Relaxed crystal structures

LiSnCl3 (R3c), relaxed in r2SCAN:
{"group": "R3c", "cell": {"a": 6.995, "c": 18.135}, "sites": [["Li", "6a", 0, 0, 0], ["Sn", "6a", 0, 0, 0.1912], ["Cl", "18b", 0.0132, 0.4409, 0.2655]]}

LiPbCl3 (Pnma), relaxed in r2SCAN:
{"group": "Pnma", "cell": {"a": 7.342, "b": 9.476, "c": 6.564}, "sites": [["Pb", "4c", 0.0906, 0.25, 0.972], ["Li", "4b", 0, 0, 0.5], ["Cl", "4c", 0.4714, 0.25, 0.1165], ["Cl", "8d", 0.3167, 0.055, 0.6774]]}

LiSrCl3 (Pnma), relaxed in r2SCAN:
{"group": "Pnma", "cell": {"a": 7.371, "b": 9.411, "c": 6.551}, "sites": [["Sr", "4c", 0.1026, 0.25, 0.9666], ["Li", "4b", 0, 0, 0.5], ["Cl", "4c", 0.4734, 0.25, 0.1124], ["Cl", "8d", 0.317, 0.0557, 0.6789]]}

LiSrCl3 (R3c), relaxed in r2SCAN:
{"group": "R3c", "cell": {"a": 6.916, "c": 17.917}, "sites": [["Li", "6a", 0, 0, 0], ["Sr", "6a", 0, 0, 0.2117], ["Cl", "18b", 0.0063, 0.3984, 0.2626]]}
